Relaxed structures from a DFT study of a neutral P atom on C's site in H-covered 4H-SiC(000-1)

They can include metastable forms, forms that only their symmetry keeps from distorting, and reference structures, such as a clean host or a free molecule. Many lattices were held, and may come from another functional. Learned potentials proposed many of the starting structures, and made any amorphous part.

A slab (59 C, 24 H, 1 P and 60 Si atoms, net moment 1 μB), relaxed in r2SCAN+rVV10 with the first 36 atoms held:
144
Lattice="10.6518 0 0 -5.3259 9.2247 0 0 0 25" pbc="T T F"
H 1.775 0 6
H 7.101 0 6
H -0.888 1.538 6
H 4.438 1.538 6
H 1.775 3.075 6
H 7.101 3.075 6
H -0.888 4.612 6
H 4.438 4.612 6
H -3.551 6.15 6
H 1.775 6.15 6
H -0.888 7.687 6
H 4.438 7.687 6
Si 1.775 0 7.49
Si 7.101 0 7.49
Si -0.888 1.538 7.49
Si 4.438 1.538 7.49
Si 1.775 3.075 7.49
Si 7.101 3.075 7.49
Si -0.888 4.612 7.49
Si 4.438 4.612 7.49
Si -3.551 6.15 7.49
Si 1.775 6.15 7.49
Si -0.888 7.687 7.49
Si 4.438 7.687 7.49
C 3.551 0 8.117
C 8.877 0 8.117
C 0.888 1.538 8.117
C 6.213 1.538 8.117
C -1.775 3.075 8.117
C 3.551 3.075 8.117
C 0.888 4.612 8.117
C 6.213 4.612 8.117
C -1.775 6.15 8.117
C 3.551 6.15 8.117
C -4.438 7.687 8.117
C 0.888 7.687 8.117
Si 3.551 0.002 10
Si 8.876 -0.001 9.999
Si 0.889 1.538 10
Si 6.212 1.538 10.001
Si 3.551 3.075 10.001
Si 8.875 3.075 10
Si 0.889 4.612 10
Si 6.212 4.612 10.001
Si 3.551 6.148 10
Si -1.776 6.15 9.999
Si -4.438 7.688 9.999
Si 0.888 7.687 9.999
C 0 0 10.623
C 5.326 0 10.627
C 2.664 1.539 10.631
C 7.987 1.537 10.626
C -0.001 3.075 10.624
C 5.324 3.075 10.632
C 2.664 4.611 10.63
C 7.987 4.613 10.625
C 0 6.149 10.623
C 5.326 6.15 10.627
C -2.662 7.69 10.626
C 2.664 7.685 10.626
Si 0.001 0 12.509
Si 5.327 0 12.516
Si 2.665 1.541 12.523
Si 7.986 1.537 12.515
Si 0 3.075 12.513
Si 5.322 3.075 12.525
Si 2.665 4.609 12.523
Si 7.987 4.613 12.514
Si 0.001 6.15 12.51
Si 5.327 6.149 12.517
Si -2.661 7.691 12.515
Si 2.665 7.684 12.515
C 0.887 1.537 13.145
C 8.875 3.075 13.143
C 0.887 4.613 13.145
C -1.775 6.151 13.14
C -4.437 7.689 13.143
C 0.889 7.686 13.143
C 3.551 9.224 13.14
C 3.554 0.004 13.156
C 6.21 1.537 13.156
C 3.552 3.075 13.175
C 6.21 4.613 13.156
C 3.554 6.146 13.155
Si 3.551 0.001 15.04
Si 0.881 1.535 15.026
Si 6.215 1.538 15.041
Si -1.776 3.075 15.023
Si 0.881 4.614 15.025
Si 6.215 4.611 15.041
Si 3.551 6.149 15.04
Si -1.775 6.151 15.019
Si -4.435 7.69 15.023
Si 0.89 7.685 15.023
Si 3.551 9.224 15.019
Si 3.544 3.075 15.071
C 9.758 1.536 15.649
C -0.893 4.614 15.649
C -3.547 6.155 15.65
C 1.776 0.002 15.655
C 4.437 1.541 15.702
C 1.756 3.075 15.659
C 7.104 3.075 15.659
C 4.437 4.609 15.702
C 1.776 6.148 15.655
C -0.883 7.684 15.651
C 4.443 7.691 15.651
C 1.779 9.219 15.65
Si 9.753 1.532 17.537
Si 7.116 3.075 17.546
Si -0.898 4.617 17.536
Si -3.522 6.168 17.537
Si 1.781 6.151 17.543
Si -0.872 7.665 17.538
Si 4.453 7.71 17.538
Si -3.545 9.223 17.543
Si 1.803 9.206 17.537
Si 4.499 1.451 17.599
Si 1.686 3.074 17.552
Si 4.5 4.7 17.598
C 8.888 0 18.136
C 0.86 1.514 18.136
C 6.275 1.51 18.142
C -1.765 3.075 18.136
C 0.861 4.635 18.136
C 6.276 4.64 18.142
C -1.763 6.15 18.136
C 3.554 6.201 18.144
C -4.428 7.689 18.135
C 0.898 7.685 18.135
C -1.772 9.173 18.145
P 3.599 3.076 18.806
H 8.885 0.001 19.238
H 0.868 1.528 19.237
H 6.286 1.515 19.244
H -1.764 3.075 19.238
H 0.868 4.621 19.237
H 6.285 4.634 19.243
H -1.766 6.149 19.238
H 3.548 6.213 19.246
H -4.43 7.687 19.238
H 0.896 7.687 19.237
H -1.779 9.161 19.246
H 4.662 3.084 19.982

A slab (59 C, 24 H, 1 P and 60 Si atoms, net moment 1 μB), relaxed in r2SCAN+rVV10 with the first 36 atoms held:
144
Lattice="10.6518 0 0 -5.3259 9.2247 0 0 0 25" pbc="T T F"
H 1.775 0 6
H 7.101 0 6
H -0.888 1.538 6
H 4.438 1.538 6
H 1.775 3.075 6
H 7.101 3.075 6
H -0.888 4.612 6
H 4.438 4.612 6
H -3.551 6.15 6
H 1.775 6.15 6
H -0.888 7.687 6
H 4.438 7.687 6
Si 1.775 0 7.49
Si 7.101 0 7.49
Si -0.888 1.538 7.49
Si 4.438 1.538 7.49
Si 1.775 3.075 7.49
Si 7.101 3.075 7.49
Si -0.888 4.612 7.49
Si 4.438 4.612 7.49
Si -3.551 6.15 7.49
Si 1.775 6.15 7.49
Si -0.888 7.687 7.49
Si 4.438 7.687 7.49
C 3.551 0 8.117
C 8.877 0 8.117
C 0.888 1.538 8.117
C 6.213 1.538 8.117
C -1.775 3.075 8.117
C 3.551 3.075 8.117
C 0.888 4.612 8.117
C 6.213 4.612 8.117
C -1.775 6.15 8.117
C 3.551 6.15 8.117
C -4.438 7.687 8.117
C 0.888 7.687 8.117
Si 3.551 0 10.002
Si 8.88 0 9.999
Si 0.889 1.539 10.002
Si 6.215 1.538 10.002
Si -1.772 3.077 10
Si 3.551 3.077 10.002
Si 0.886 4.616 9.999
Si 6.214 4.613 10.001
Si -1.775 6.148 9.999
Si 3.55 6.154 9.999
Si 0.888 7.689 10.002
Si 6.212 7.686 9.999
C 0.003 0.001 10.63
C 5.327 0.002 10.633
C 2.664 1.539 10.633
C 7.996 1.539 10.622
C 0.003 3.077 10.632
C 5.327 3.076 10.631
C -2.663 4.612 10.631
C 2.66 4.619 10.622
C 5.325 6.15 10.632
C -0.001 6.153 10.63
C -2.666 7.683 10.622
C 2.663 7.691 10.632
Si 2.655 1.533 12.523
Si 8.012 1.536 12.503
Si 0 3.075 12.524
Si 5.328 3.078 12.519
Si 2.65 4.632 12.503
Si 7.989 4.604 12.523
Si -0.006 6.148 12.52
Si 5.318 6.146 12.523
Si -2.676 7.665 12.503
Si 2.663 7.687 12.524
Si 0 9.216 12.523
Si 5.328 9.219 12.519
C 6.232 1.534 13.132
C 3.538 3.089 13.132
C -1.788 9.202 13.132
C 0.887 1.533 13.163
C -1.772 3.071 13.158
C 0.882 4.614 13.158
C 6.21 4.606 13.163
C -1.781 6.14 13.158
C 3.545 6.151 13.158
C 0.884 7.685 13.163
C 6.208 7.678 13.158
C 3.554 9.22 13.158
Si 0.885 1.533 15.04
Si 6.44 1.53 14.974
Si -1.746 3.077 15.036
Si 3.431 3.267 14.974
Si 0.862 4.63 15.038
Si 6.211 4.609 15.04
Si -1.792 6.111 15.038
Si 3.536 6.176 15.036
Si 0.885 7.684 15.041
Si 6.187 7.654 15.038
Si -1.895 9.018 14.973
Si 3.578 9.211 15.038
C -0.883 1.53 15.68
C 1.731 3.096 15.693
C 7.139 3.09 15.69
C -0.891 4.606 15.683
C 4.432 4.653 15.69
C 7.092 6.136 15.682
C 1.766 6.151 15.68
C -0.895 7.631 15.691
C 4.434 7.681 15.683
C -3.596 9.19 15.691
C 1.814 9.197 15.693
P 4.433 1.529 15.779
Si 9.765 1.531 17.565
Si 1.763 3.08 17.586
Si 7.11 3.072 17.584
Si -0.891 4.607 17.568
Si 4.43 4.618 17.584
Si 1.769 6.148 17.565
Si 7.095 6.14 17.567
Si -0.896 7.669 17.585
Si 4.435 7.682 17.567
Si -3.564 9.209 17.585
Si 1.784 9.217 17.587
Si 4.435 1.532 17.983
C 0.887 1.532 18.169
C -1.769 3.068 18.174
C 0.879 4.616 18.178
C 6.208 4.604 18.17
C -1.785 6.136 18.178
C 3.541 6.153 18.174
C 0.883 7.684 18.17
C 6.205 7.673 18.178
C 3.557 9.22 18.178
C 6.268 1.532 18.297
C 3.518 3.12 18.297
C -1.808 9.169 18.295
H 0.885 1.531 19.273
H -1.756 3.068 19.277
H 0.873 4.629 19.281
H 6.207 4.603 19.273
H -1.79 6.125 19.281
H 3.534 6.163 19.277
H 0.882 7.682 19.273
H 6.199 7.662 19.281
H 3.571 9.221 19.281
H 6.494 1.534 19.378
H 3.407 3.316 19.378
H -1.922 8.971 19.375

A slab (59 C, 24 H, 1 P and 60 Si atoms, net moment 1 μB), relaxed in r2SCAN+rVV10 with the first 36 atoms held:
144
Lattice="10.6518 0 0 -5.3259 9.2247 0 0 0 25" pbc="T T F"
H 1.775 0 6
H 7.101 0 6
H -0.888 1.538 6
H 4.438 1.538 6
H 1.775 3.075 6
H 7.101 3.075 6
H -0.888 4.612 6
H 4.438 4.612 6
H -3.551 6.15 6
H 1.775 6.15 6
H -0.888 7.687 6
H 4.438 7.687 6
Si 1.775 0 7.49
Si 7.101 0 7.49
Si -0.888 1.538 7.49
Si 4.438 1.538 7.49
Si 1.775 3.075 7.49
Si 7.101 3.075 7.49
Si -0.888 4.612 7.49
Si 4.438 4.612 7.49
Si -3.551 6.15 7.49
Si 1.775 6.15 7.49
Si -0.888 7.687 7.49
Si 4.438 7.687 7.49
C 3.551 0 8.117
C 8.877 0 8.117
C 0.888 1.538 8.117
C 6.213 1.538 8.117
C -1.775 3.075 8.117
C 3.551 3.075 8.117
C 0.888 4.612 8.117
C 6.213 4.612 8.117
C -1.775 6.15 8.117
C 3.551 6.15 8.117
C -4.438 7.687 8.117
C 0.888 7.687 8.117
Si 8.877 0.002 10.003
Si 0.873 1.535 9.993
Si 6.227 1.528 9.992
Si -1.772 3.078 10.007
Si 3.551 3.076 10.014
Si 0.873 4.619 9.992
Si 6.228 4.626 9.993
Si -1.774 6.151 10.003
Si 3.555 6.169 9.992
Si -4.438 7.688 10.006
Si 0.888 7.691 10.007
Si -1.771 9.211 9.993
C 5.325 0.006 10.638
C 2.649 1.515 10.606
C 7.996 1.539 10.64
C 0.005 3.077 10.638
C 5.357 3.078 10.605
C -2.656 4.616 10.64
C 2.65 4.641 10.605
C 5.325 6.149 10.638
C -0.003 6.157 10.64
C -2.663 7.684 10.64
C 2.662 7.696 10.64
C 5.323 9.223 10.64
Si 2.54 1.325 12.458
Si 8.017 1.525 12.54
Si -0.004 3.073 12.535
Si 5.565 3.072 12.46
Si -2.633 4.619 12.537
Si 2.54 4.818 12.46
Si -0.025 6.168 12.54
Si 5.326 6.151 12.535
Si -2.673 7.652 12.54
Si 2.654 7.717 12.537
Si 0 9.221 12.535
Si 5.3 9.198 12.54
C 0.841 1.509 13.182
C 6.252 1.508 13.18
C -1.772 3.07 13.175
P 3.547 3.07 13.193
C 0.842 4.631 13.18
C 6.252 4.634 13.181
C -1.778 6.146 13.181
C 3.55 6.194 13.181
C 0.881 7.688 13.175
C 6.208 7.678 13.175
C -1.777 9.171 13.182
C 3.548 9.22 13.181
Si 0.876 1.524 15.075
Si 6.219 1.53 15.073
Si 8.878 3.067 15.062
Si 0.879 4.613 15.073
Si 6.217 4.608 15.074
Si -1.778 6.145 15.066
Si 3.544 6.15 15.074
Si 0.879 7.685 15.062
Si 6.207 7.677 15.061
Si -1.781 9.208 15.075
Si 3.548 9.22 15.066
Si 3.547 3.07 15.339
C 9.757 1.529 15.703
C 7.1 3.068 15.701
C -0.894 4.606 15.7
C 1.77 6.145 15.702
C 7.099 6.143 15.7
C -0.892 7.678 15.703
C 4.433 7.683 15.701
C -3.556 9.216 15.702
C 1.773 9.216 15.7
C 4.449 1.503 15.758
C 1.74 3.067 15.758
C 4.45 4.633 15.76
Si 9.757 1.53 17.593
Si 7.101 3.07 17.595
Si -0.895 4.608 17.591
Si 1.77 6.147 17.595
Si 7.101 6.146 17.591
Si -0.891 7.677 17.594
Si 4.435 7.685 17.592
Si -3.556 9.216 17.595
Si 1.775 9.216 17.591
Si 4.447 1.51 17.65
Si 1.747 3.069 17.651
Si 4.447 4.628 17.652
C 0.875 1.519 18.214
C 6.225 1.53 18.212
C 3.547 3.069 18.217
C 8.875 3.069 18.192
C 0.875 4.619 18.212
C 6.225 4.608 18.214
C -1.779 6.144 18.193
C 3.541 6.158 18.214
C 0.883 7.683 18.192
C 6.209 7.679 18.189
C -1.785 9.205 18.214
C 3.547 9.219 18.193
H 0.857 1.484 19.316
H 6.265 1.53 19.314
H 3.546 3.067 19.322
H 8.875 3.07 19.295
H 6.266 4.608 19.316
H 0.855 4.653 19.314
H -1.78 6.142 19.296
H 3.52 6.193 19.316
H 0.884 7.684 19.295
H 6.208 7.678 19.292
H -1.806 9.172 19.316
H 3.546 9.217 19.296

A slab (59 C, 23 H, 1 P and 60 Si atoms), relaxed in r2SCAN+rVV10 with the first 36 atoms held:
143
Lattice="10.6518 0 0 -5.3259 9.2247 0 0 0 25" pbc="T T F"
H 1.775 0 6
H 7.101 0 6
H -0.888 1.538 6
H 4.438 1.538 6
H 1.775 3.075 6
H 7.101 3.075 6
H -0.888 4.612 6
H 4.438 4.612 6
H -3.551 6.15 6
H 1.775 6.15 6
H -0.888 7.687 6
H 4.438 7.687 6
Si 1.775 0 7.49
Si 7.101 0 7.49
Si -0.888 1.538 7.49
Si 4.438 1.538 7.49
Si 1.775 3.075 7.49
Si 7.101 3.075 7.49
Si -0.888 4.612 7.49
Si 4.438 4.612 7.49
Si -3.551 6.15 7.49
Si 1.775 6.15 7.49
Si -0.888 7.687 7.49
Si 4.438 7.687 7.49
C 3.551 0 8.117
C 8.877 0 8.117
C 0.888 1.538 8.117
C 6.213 1.538 8.117
C -1.775 3.075 8.117
C 3.551 3.075 8.117
C 0.888 4.612 8.117
C 6.213 4.612 8.117
C -1.775 6.15 8.117
C 3.551 6.15 8.117
C -4.438 7.687 8.117
C 0.888 7.687 8.117
Si 3.551 0.002 10
Si 8.876 0 9.999
Si 0.889 1.538 10
Si 6.212 1.538 10
Si -1.776 3.075 9.999
Si 3.551 3.075 10.001
Si 0.889 4.611 10
Si 6.212 4.612 10
Si -1.775 6.15 9.999
Si 3.551 6.148 10
Si -4.438 7.688 9.999
Si 0.888 7.687 9.999
C 0.001 0.002 10.625
C 5.326 0 10.626
C 2.664 1.539 10.631
C 7.987 1.537 10.625
C 0 3.075 10.626
C 5.324 3.075 10.631
C 2.664 4.611 10.631
C 7.987 4.612 10.625
C 0.001 6.148 10.625
C 5.326 6.15 10.626
C -2.662 7.689 10.625
C 2.664 7.686 10.625
Si 0.001 0.002 12.513
Si 5.326 0 12.515
Si 2.665 1.54 12.524
Si 7.986 1.537 12.514
Si 0 3.075 12.516
Si 5.322 3.075 12.524
Si 2.665 4.609 12.523
Si 7.987 4.612 12.513
Si 0.001 6.148 12.514
Si 5.326 6.15 12.516
Si -2.662 7.689 12.514
Si 2.664 7.685 12.514
C 8.877 0 13.141
C 8.875 3.075 13.143
C -1.775 6.15 13.141
C -4.437 7.689 13.143
C 0.889 7.686 13.143
C 3.553 0.002 13.152
C 0.888 1.54 13.152
C 6.211 1.537 13.152
C 3.55 3.075 13.174
C 0.888 4.61 13.153
C 6.211 4.613 13.152
C 3.552 6.148 13.153
Si 8.877 0 15.02
Si 0.886 1.537 15.036
Si 6.214 1.536 15.036
Si 8.874 3.075 15.023
Si 0.887 4.613 15.036
Si 6.214 4.613 15.036
Si -1.775 6.15 15.02
Si 3.551 6.151 15.036
Si -4.437 7.69 15.023
Si 0.889 7.685 15.023
Si -1.775 9.224 15.036
Si 3.55 3.075 15.069
C 1.775 0 15.656
C 4.44 1.535 15.688
C 9.759 1.538 15.65
C 1.772 3.075 15.689
C 7.101 3.075 15.656
C -0.893 4.612 15.65
C 4.44 4.615 15.689
C 1.775 6.15 15.656
C -3.548 6.155 15.65
C -0.885 7.683 15.65
C 4.441 7.692 15.65
C 1.778 9.22 15.65
Si 9.742 1.531 17.538
Si 7.106 3.075 17.544
Si -0.909 4.619 17.538
Si -3.534 6.166 17.538
Si 1.773 6.154 17.544
Si -0.882 7.666 17.537
Si 4.443 7.709 17.538
Si -3.553 9.221 17.544
Si 1.791 9.209 17.537
Si 4.484 1.458 17.584
Si 1.683 3.075 17.584
Si 4.484 4.692 17.584
C 8.876 0 18.136
C 0.846 1.51 18.14
C 6.258 1.516 18.14
C -1.776 3.075 18.135
C 0.846 4.64 18.14
C 6.258 4.634 18.14
C -1.775 6.15 18.136
C 3.547 6.2 18.14
C -4.438 7.688 18.135
C 0.888 7.687 18.135
C -1.779 9.175 18.14
P 3.551 3.075 18.748
H 8.876 0 19.238
H 0.846 1.507 19.242
H 6.26 1.517 19.241
H -1.773 3.075 19.238
H 0.846 4.642 19.242
H 6.261 4.633 19.242
H -1.775 6.15 19.238
H 3.545 6.201 19.242
H 0.887 7.689 19.238
H 6.213 7.686 19.238
H -1.781 9.174 19.241
